Relaxed structures: amorphous Hf68Al17Si8Y7 oxide

A learned potential made each cell by melting and quenching, and DFT then relaxed it at 0 K.

A cell of the glass, with its volume free (Al6Hf24O66Si3Y2), relaxed in r2SCAN+rVV10:
101
Lattice="10.8105 0 0 0 10.8105 0 0 0 10.8105" pbc="T T T"
O 6.836 9.407 0.157
O 4.448 10.592 0.187
O 4.984 7.69 0.282
O 3.333 5.599 0.685
O 8.551 7.267 0.698
Hf 7.848 0.413 0.849
Hf 8.128 4.107 0.837
O 1.048 9.961 0.846
Hf 2.782 0.443 1.306
O 9.826 0.961 1.274
O 7.287 2.373 1.373
O 6.796 5.426 1.415
O 0.504 6.237 1.42
Hf 5.24 9.132 1.58
Hf 1.576 8.158 1.71
O 3.287 9.277 2.105
O 6.301 0.058 2.329
O 9.354 4.244 2.342
Al 8.118 7.833 2.266
O 8.573 9.598 2.299
O 4.79 4.053 2.493
Hf 2.988 5.134 2.588
Si 5.755 5.359 2.594
O 1.489 3.906 2.662
Al 0.074 4.946 2.672
O 1.418 0.721 2.81
O 3.712 1.488 2.801
O 4.776 6.638 2.811
Hf 10.361 10.743 2.916
O 0.11 8.745 2.959
O 6.534 8.341 3.129
Y 5.764 2.119 3.158
O 2.226 7.007 3.233
O 8.679 6.649 3.46
O 8.619 0.855 3.719
O 6.416 5.338 4.084
Hf 7.311 10.145 4.159
Hf 2.345 1.579 4.398
O 0.329 5.65 4.389
Hf 10.15 7.548 4.514
O 3.395 5.27 4.595
O 0.113 0.734 4.813
Hf 5.439 7.162 4.811
O 5.631 0.472 4.852
O 7.259 2.932 4.936
O 8.838 9.021 4.982
O 3.82 8.437 5.078
Hf 8.126 5.08 5.207
O 4.293 2.541 5.273
O 9.699 3.692 5.28
Hf 2.355 7.004 5.314
O 1.738 3.178 5.449
Hf 9.192 1.71 5.492
O 0.904 8.351 5.472
Al 0.451 4.37 5.736
O 6.286 8.891 5.661
O 2.721 0.134 5.764
O 7.743 0.358 6.145
O 9.267 6.659 6.102
Hf 4.532 10.116 6.146
O 6.74 6.467 6.221
Hf 3.589 4.132 6.28
Hf 6.144 2.068 6.416
O 4.172 6.437 6.507
O 1.648 5.486 6.657
Y 0.672 10.179 6.718
Hf 7.983 8.205 6.801
O 10.14 1.034 7.174
O 5.453 3.908 7.167
O 8.083 4.671 7.195
O 5.184 0.668 7.599
O 7.861 2.249 7.59
O 0.04 4.021 7.644
O 9.52 9.219 7.649
O 2.125 7.92 7.728
Al 3.803 7.486 7.875
O 4.569 9.045 7.961
O 2.748 3.74 8.078
Si 1.463 4.685 8.163
Hf 6.486 5.384 8.196
Hf 8.53 0.36 8.27
O 7.205 9.496 8.358
Hf 9.072 3.587 8.628
O 7.66 7.029 8.589
O 1.022 10.12 8.941
O 4.379 6.329 9.079
Al 1.266 8.381 9.206
Hf 5.602 10.346 9.334
O 9.62 1.884 9.539
O 1.299 5.558 9.461
O 7.286 4.25 9.614
O 7.017 0.889 9.784
O 10.561 7.655 9.837
Hf 8.519 8.344 9.89
O 9.183 10.248 10.135
O 9.678 4.673 10.326
Hf 0.222 0.595 10.37
Al 10.798 6.014 10.539
O 2.452 7.823 10.479
Si 3.785 6.783 10.552
O 1.87 1.56 10.796

A cell of the glass, with its volume free (Al6Hf24O66Si3Y2), relaxed in r2SCAN+rVV10:
101
Lattice="10.8732 0 0 0 10.8732 0 0 0 10.8732" pbc="T T T"
O 9.949 3.625 0.002
O 1.809 9.753 0.114
O 5.265 10.525 0.073
O 10.648 1.156 0.225
Al 8.952 2.093 0.217
O 1.63 4.666 0.374
O 2.567 1.896 0.484
Hf 2.822 6.26 0.634
O 8.259 0.414 0.741
Hf 6.176 3.884 0.721
O 4.244 4.754 0.794
Hf 5.896 7.08 0.922
O 9.922 8.837 0.952
Al 0.134 4.24 1.184
O 1.238 7.423 1.286
O 7.789 2.884 1.426
Hf 10.029 10.685 1.589
O 3.969 7.707 1.733
O 6.899 8.66 1.695
O 4.903 2.393 1.815
Hf 2.916 3.427 1.762
Hf 2.65 9.359 1.94
Hf 9.756 7.164 2.136
O 0.898 3.161 2.322
O 10.091 5.209 2.287
O 6.319 5.486 2.299
O 3.773 10.798 2.514
O 0.912 10.476 2.635
O 2.615 5.388 2.69
O 9.896 1.402 2.941
Al 4.949 1.057 3.036
O 6.55 0.3 3.053
Al 7.291 9.553 3.167
O 9.111 9.603 3.212
Y 7.987 1.957 3.511
O 8.346 6.887 3.549
Hf 0.961 1.56 3.579
O 2.905 2.42 3.615
Al 7.369 5.431 3.681
O 0.164 7.19 3.724
O 2.176 8.707 3.799
Hf 2.399 6.758 4.055
O 8.28 3.999 4.329
Hf 0.161 9.183 4.44
Y 10.509 4.879 4.486
O 6.492 8.732 4.521
O 5.123 1.906 4.708
O 4.233 7.143 4.952
O 0.552 0.179 5.103
O 0.441 2.825 5.059
Al 3.516 2.727 5.252
O 6.689 5.719 5.282
Si 5.108 8.509 5.408
O 1.508 5.744 5.505
O 7.455 0.894 5.612
O 9.344 8.931 5.632
O 4.148 9.749 5.633
O 4.088 4.241 5.84
Hf 7.916 7.563 5.903
Si 6.044 1.577 6.038
O 9.236 5.948 5.972
O 2.628 1.61 6.28
O 0.866 8.335 6.251
Hf 5.053 5.804 6.534
Hf 0.485 1.516 6.682
Hf 8 4.461 6.696
O 5.882 7.843 6.687
O 6.699 2.877 6.815
O 9.499 2.923 7.011
O 9.749 0.297 7.216
O 5.234 0.832 7.183
Hf 3.416 10.745 7.288
Hf 1.367 6.494 7.401
Hf 10.286 9.169 7.498
Hf 8.107 1.216 7.749
O 3.483 6.565 7.693
O 1.359 10.622 7.699
O 6.612 5.575 7.788
O 8.451 7.968 7.815
O 0.821 4.807 8.087
O 3.774 9.076 8.444
O 8.896 4.984 8.454
O 10.827 7.443 8.487
O 0.707 2.098 8.625
O 7.459 10.611 8.833
Hf 10.296 3.64 8.89
Si 3.632 7.609 8.987
O 3.231 0.788 9.12
O 8.623 2.229 9.364
Hf 8.109 6.581 9.368
O 10.594 9.837 9.462
O 2.143 7.21 9.636
Hf 1.237 0.479 9.77
O 5.664 2.719 10.086
O 4.492 6.992 10.206
O 6.9 8.016 10.184
Hf 0.335 8.138 10.377
Hf 4.379 1.36 10.622
Hf 7.072 9.962 10.628
O 6.893 5.55 10.695
O 9.609 6.713 10.774

A cell of the glass, with its volume free (Al5Hf23O64Si3Y3), relaxed in r2SCAN+rVV10:
98
Lattice="10.6818 0 0 0 10.6818 0 0 0 10.6818" pbc="T T T"
Hf 3.303 3.64 0.157
Al 1.951 6.964 0.227
O 6.046 0.873 0.255
Hf 10.515 4.46 0.335
Hf 4.016 0.295 0.394
O 8.478 4.815 0.426
Al 4.616 6.51 0.415
O 8.229 8.67 0.58
O 9.904 0.11 0.838
O 10.109 2.577 0.819
O 4.837 4.743 0.899
O 0.422 6.382 0.893
Si 9.794 9.223 0.926
O 1.726 3.997 1.33
O 6.055 6.911 1.332
O 3.275 7.416 1.323
O 3.649 2.057 1.446
O 7.503 2.35 1.435
O 5.139 9.819 1.637
Al 7.275 7.931 1.938
Y 6.902 4.898 1.977
O 2.759 10.403 1.987
Hf 6.665 0.492 2.327
O 10.175 8.661 2.404
O 10.153 4.563 2.541
Hf 9.229 2.518 2.719
O 8.273 6.675 2.708
Hf 10.283 6.653 2.796
Hf 3.847 8.658 2.853
O 7.201 9.324 2.962
O 8.449 0.813 3.347
Hf 3.311 1.186 3.32
Hf 1.368 4.009 3.311
O 1.482 6.079 3.371
O 5.467 1.44 3.576
O 7.89 3.725 3.611
O 0.33 2.268 3.698
O 5.067 7.636 3.926
O 3.068 3.117 4.13
O 2.392 8.318 4.311
O 4.189 10.294 4.326
Y 8.701 9.476 4.498
O 1.89 0.573 4.722
O 10.364 7.321 4.962
O 6.467 5.58 5.145
O 1.129 4.534 5.263
Hf 1.688 6.623 5.356
Al 5.203 6.718 5.384
O 3.571 5.822 5.516
Hf 7.672 4.151 5.603
Hf 5.552 0.87 5.721
Hf 0.292 1.437 5.743
O 9.553 3.003 5.773
Hf 2.78 9.713 5.75
O 7.286 10.677 5.79
O 6.125 2.87 5.878
O 8.068 7.965 5.973
O 9.779 10.621 6.015
Hf 3.053 3.859 6.105
Si 9.351 7.11 6.307
O 9.273 5.488 6.413
O 3.941 2.007 6.784
O 4.497 10.075 6.755
O 1.556 2.68 6.91
O 4.978 7.531 6.942
O 2.004 8.109 6.859
Hf 10.63 4.069 7.242
O 1.615 10.676 7.172
O 1.549 5.406 7.35
Hf 8.335 0.478 7.592
O 7.405 4.1 7.709
O 4.185 4.43 7.738
O 10.065 7.715 7.686
O 6.369 1.171 7.803
O 10.087 1.851 7.874
Hf 5.653 3.036 7.963
Y 3.332 6.481 8.144
Hf 5.302 8.987 8.309
Hf 2.54 1.459 8.394
Hf 0.896 9.135 8.476
O 7.253 9.432 8.46
O 9.718 10.134 8.707
O 9.849 4.473 9.065
O 7.785 6.492 9.103
Hf 8.631 8.188 9.213
Al 8.01 4.76 9.305
O 3.965 10.223 9.252
O 4.083 2.223 9.517
O 2.071 7.905 9.456
O 8.307 1.436 9.634
O 1.457 2.772 9.62
O 4.855 7.459 9.586
O 1.461 0.173 9.67
Hf 10.425 1.294 9.922
O 6.595 3.408 9.868
O 2.891 5.594 10.198
O 10.471 8.479 10.315
Si 7.128 2.034 10.55

A cell of the glass, with its volume free (Al7Hf24O67Si2Y3), relaxed in r2SCAN+rVV10:
103
Lattice="10.8474 0 0 0 10.8474 0 0 0 10.8474" pbc="T T T"
Hf 10.412 3.426 0.029
O 8.589 10.435 0.031
Hf 7.391 1.387 0.117
O 1.568 3.244 0.066
O 8.792 5.155 0.125
Hf 6.774 5.396 0.306
O 3.017 1.067 0.486
O 4.091 7.897 0.703
Hf 10.351 0.268 0.818
O 9.128 2.081 0.792
Y 3.035 9.836 0.871
O 4.014 3.651 1.044
O 6.943 7.385 0.967
Hf 10.36 6.226 1.248
O 9.391 7.977 1.49
O 6.311 0.85 1.624
O 1.293 6.839 1.628
Hf 2.341 2.416 1.846
O 5.713 5.463 2.034
O 0.537 1.464 2.089
O 10.483 4.373 2.09
Y 5.453 7.726 2.507
O 1.789 9.51 2.602
O 9.781 10.308 2.598
Al 4.484 4.344 2.66
O 4.476 9.913 2.781
O 2.673 4.048 3.046
Al 1.589 7.809 2.994
Hf 5.31 0.955 3.236
O 3.179 1.153 3.411
O 8.612 1.905 3.519
Hf 9.122 8.519 3.459
O 5.264 2.976 3.633
O 7.13 8.865 3.703
O 8.8 6.581 3.824
O 3.159 7.695 3.83
Al 10.616 4.107 3.858
Hf 10.23 0.837 4
O 0.245 7.947 4.17
Hf 2.895 10.003 4.24
O 4.277 5.41 4.324
O 0.542 2.6 4.382
O 0.802 5.382 4.517
Al 2.493 4.814 4.658
O 6.486 0.57 4.799
O 1.078 0.076 4.882
O 9.269 4.13 4.965
Hf 7.833 2.586 5.135
O 6.886 4.516 5.066
Al 8.274 5.584 5.131
O 9.285 9.978 5.138
O 4.548 9.172 5.379
O 3.054 3.392 5.627
Hf 5.05 3.854 5.614
Hf 6.543 9.514 5.576
Hf 1.864 1.785 5.727
Hf 4.113 7.084 5.694
O 6.218 7.311 5.704
Hf 0.807 6.993 5.938
O 3.327 0.421 6.062
O 9.278 1.659 6.133
O 2.512 5.943 6.148
O 2.337 8.459 6.178
O 6.172 2.522 6.627
Si 9.389 9.531 6.72
O 8.487 6.187 6.814
O 4.989 5.315 6.944
O 10.578 8.446 6.949
O 7.889 9.024 7.02
Hf 3.495 9.695 7.326
O 1.01 2.142 7.459
O 5.526 10.291 7.473
Hf 6.542 6.428 7.556
O 0.237 5.964 7.695
O 4.576 7.699 7.78
O 9.896 10.537 7.934
Hf 9.852 1.807 8.077
O 7.281 4.585 8.34
O 1.904 10.498 8.298
Hf 6.241 2.876 8.637
Hf 9.24 5.671 8.76
O 7.976 1.785 8.866
O 9.868 3.711 8.904
Hf 0.465 9.217 8.932
O 4.155 3.044 9.022
Al 1.294 6.087 9.087
O 1.933 7.772 9.087
Si 5.582 10.27 9.103
O 7.517 6.812 9.349
Y 2.264 1.699 9.357
O 4.051 9.679 9.457
O 2.813 5.504 9.618
O 9.852 7.819 9.564
O 5.754 0.926 9.652
Hf 3.922 7.286 9.687
O 6.546 9.207 9.749
O 0.003 1.461 9.906
O 5.158 5.642 9.963
Al 3.911 4.276 10.259
O 0.161 5.541 10.289
Hf 8.164 8.421 10.593
O 6.634 3.324 10.7
O 0.805 9.843 10.796

A cell of the glass, with its volume free (Al6Hf24O66Si3Y2), relaxed in r2SCAN+rVV10:
101
Lattice="10.6343 0 0 0 10.6343 0 0 0 10.6343" pbc="T T T"
Hf 7.727 3.703 0.105
Si 10.12 7.13 0.127
Hf 0.428 4.231 0.341
Hf 2.415 7.283 0.436
O 8.369 10.376 0.428
O 0.817 2.24 0.454
Hf 3.004 1.576 0.715
O 8.687 7.455 0.714
Hf 6.642 0.729 0.785
Hf 10.265 0.325 0.981
O 5.993 4.844 0.965
O 2.862 5.214 0.951
O 5.88 8.899 1.073
O 0.466 6.287 1.239
O 4.652 0.686 1.329
O 9.157 4.276 1.408
O 7.344 2.449 1.727
O 1.699 0.391 1.957
Hf 7.689 8.626 1.975
O 2.916 2.765 2.279
O 2.863 7.826 2.288
O 9.82 9.471 2.259
O 9.913 1.694 2.425
O 0.879 4.149 2.477
Si 6.035 5.298 2.556
Y 4.013 9.648 2.583
Al 2.764 4.505 2.672
O 7.192 10.527 2.655
O 6.668 6.784 2.859
O 4.507 5.091 3.094
Al 0.367 5.883 3.064
Hf 1.183 2.075 3.22
Hf 8.757 3.214 3.211
O 0.497 7.67 3.534
O 7.052 4.495 3.577
Si 10.05 8.855 3.732
O 2.042 5.832 3.849
O 8.612 8.068 3.813
O 9.555 5.365 3.96
Al 2.279 7.669 4.149
O 5.534 9.238 4.141
O 4.809 1.231 4.214
Hf 6.496 0.381 4.449
O 2.804 9.421 4.43
O 7.984 1.778 4.615
O 2.709 3.612 4.589
O 10.324 2.812 4.657
Hf 7.865 6.268 4.68
O 1.91 1.221 4.83
O 10.304 9.96 4.872
O 3.91 7.291 4.962
Hf 3.959 5.293 5.152
O 5.043 3.606 5.638
Hf 3.653 2.006 5.705
O 1.42 7.981 5.828
Hf 4.472 9.07 5.858
Y 1.025 4.166 5.97
O 7.334 7.702 5.96
Hf 1.48 10.135 5.994
Hf 9.245 1.679 6.247
O 7.859 5.039 6.379
O 6.149 10.321 6.446
O 3.456 0.08 6.511
O 5.282 5.895 6.639
O 2.613 5.586 6.671
O 10.455 5.749 6.883
O 0.337 0.894 7.039
O 7.584 2.623 7.19
O 2.373 2.755 7.235
O 10.157 3.195 7.304
Hf 6.132 4.155 7.277
O 8.36 0.206 7.432
Hf 7.899 8.806 7.445
Hf 0.774 7.39 7.603
O 4.924 2.261 7.747
O 4.425 8.303 7.814
O 9.633 8.145 7.904
O 1.624 9.289 7.884
Hf 9.123 4.789 8.043
Hf 6.54 1.073 8.082
Hf 3.839 6.395 8.062
Al 3.442 2.941 8.725
O 4.479 4.583 8.744
Hf 0.689 2.075 8.765
O 7.288 4.742 9.008
O 2.07 6.714 9.025
O 6.911 8.11 8.96
O 2.602 1.145 9.306
O 1.676 3.799 9.35
Al 1.869 10.02 9.407
O 5.736 10.595 9.549
O 0.31 0.22 9.716
O 9.58 3.351 9.673
O 10.058 5.907 9.651
O 7.088 2.03 9.843
Hf 5.243 8.673 9.789
O 4.373 6.723 10.183
O 3.122 9.183 10.404
O 4.074 3.04 10.465
O 0.586 8.303 10.486
Al 4.393 4.833 10.623

A cell of the glass, with its volume free (Al6Hf24O66Si3Y2), relaxed in r2SCAN+rVV10:
101
Lattice="10.5813 0 0 0 10.5813 0 0 0 10.5813" pbc="T T T"
O 5.137 1.175 0.148
Hf 4.045 9.724 0.078
O 3.777 3.994 0.21
O 8.975 3.055 0.28
Y 6.207 5.964 0.261
O 1.577 1.9 0.379
Hf 9.471 9.448 0.393
O 6.273 3.724 0.496
O 7.479 7.835 0.455
Si 6.55 0.469 0.631
O 0.008 7.823 0.679
Al 4.894 2.756 0.864
O 0.316 5.097 0.878
Hf 2.254 4.844 1.256
O 5.84 9.714 1.316
O 7.27 1.444 1.634
O 0.214 10.352 1.645
O 7.885 5.154 1.831
Hf 9.554 4.061 1.924
O 3.165 10.256 1.956
Y 1.589 8.481 2.083
O 2.75 6.439 2.216
O 8.459 9.562 2.188
Hf 1.45 1.419 2.312
O 5.723 6.597 2.266
Hf 6.944 8.307 2.473
O 4.995 2.44 2.598
O 2.363 3.411 2.638
O 10.297 2.333 2.912
Al 6.643 1.778 3.223
O 10.374 7.998 3.374
O 4.645 4.737 3.478
Hf 6.744 5.154 3.514
Hf 4.131 6.758 3.744
Al 3.814 3.157 3.799
O 9.74 4.814 3.825
O 5.309 8.55 3.774
Hf 9.733 9.965 3.799
O 1.227 10.466 3.807
O 7.394 3.305 3.914
O 7.815 6.927 3.864
Hf 3.896 10.15 3.903
O 8.126 1.011 4.065
O 2.997 1.525 4.133
O 2.729 8.219 4.061
O 5.663 0.581 4.199
Hf 9.917 6.608 4.72
Hf 9.277 2.6 4.925
O 8.007 9.233 4.855
O 5.783 6.241 5.131
O 10.067 0.652 5.411
Hf 1.493 0.891 5.628
O 0.765 2.839 5.58
O 3.45 6.281 5.63
O 4.168 3.546 5.731
Hf 7.041 0.313 5.758
Hf 6.914 7.788 5.767
O 0.237 8.577 5.752
O 3.05 9.915 5.751
O 0.881 5.956 5.948
Hf 2.137 7.745 6.167
O 9.171 4.191 6.31
O 8.72 6.921 6.32
O 5.773 9.321 6.413
O 8.097 1.84 6.542
Al 4.79 5.272 6.472
O 5.374 1.235 6.784
O 6.4 4.609 6.883
Si 4.333 2.475 6.984
O 2.94 1.563 7.093
Hf 0.488 4.193 7.095
O 1.05 10.574 7.432
O 8.185 9.972 7.537
Hf 4.103 10.226 7.514
Hf 8.028 5.361 7.551
Hf 10.198 9.16 7.596
O 3.409 8.28 7.714
O 6.823 7.164 7.796
O 10.304 2.391 8.134
O 4.086 5.727 8.144
O 0.993 7.713 8.101
Hf 8.687 1.268 8.412
O 4.511 3.179 8.388
O 1.879 3.557 8.49
O 10.053 5.339 8.48
Hf 1.41 1.477 8.998
Al 3.369 4.351 9.033
O 5.428 9.873 9.025
O 7.244 2.391 9.063
Hf 6.97 8.603 9.147
Al 3.479 7.204 9.17
O 9.202 8.181 9.16
O 3.034 0.179 9.259
O 10.224 0.094 9.431
O 7.69 4.995 9.524
Hf 0.326 6.654 9.677
O 2.298 5.867 9.852
O 5.052 7.628 9.984
Si 7.596 3.484 10.17
O 7.695 10.48 10.153
O 2.673 8.319 10.537
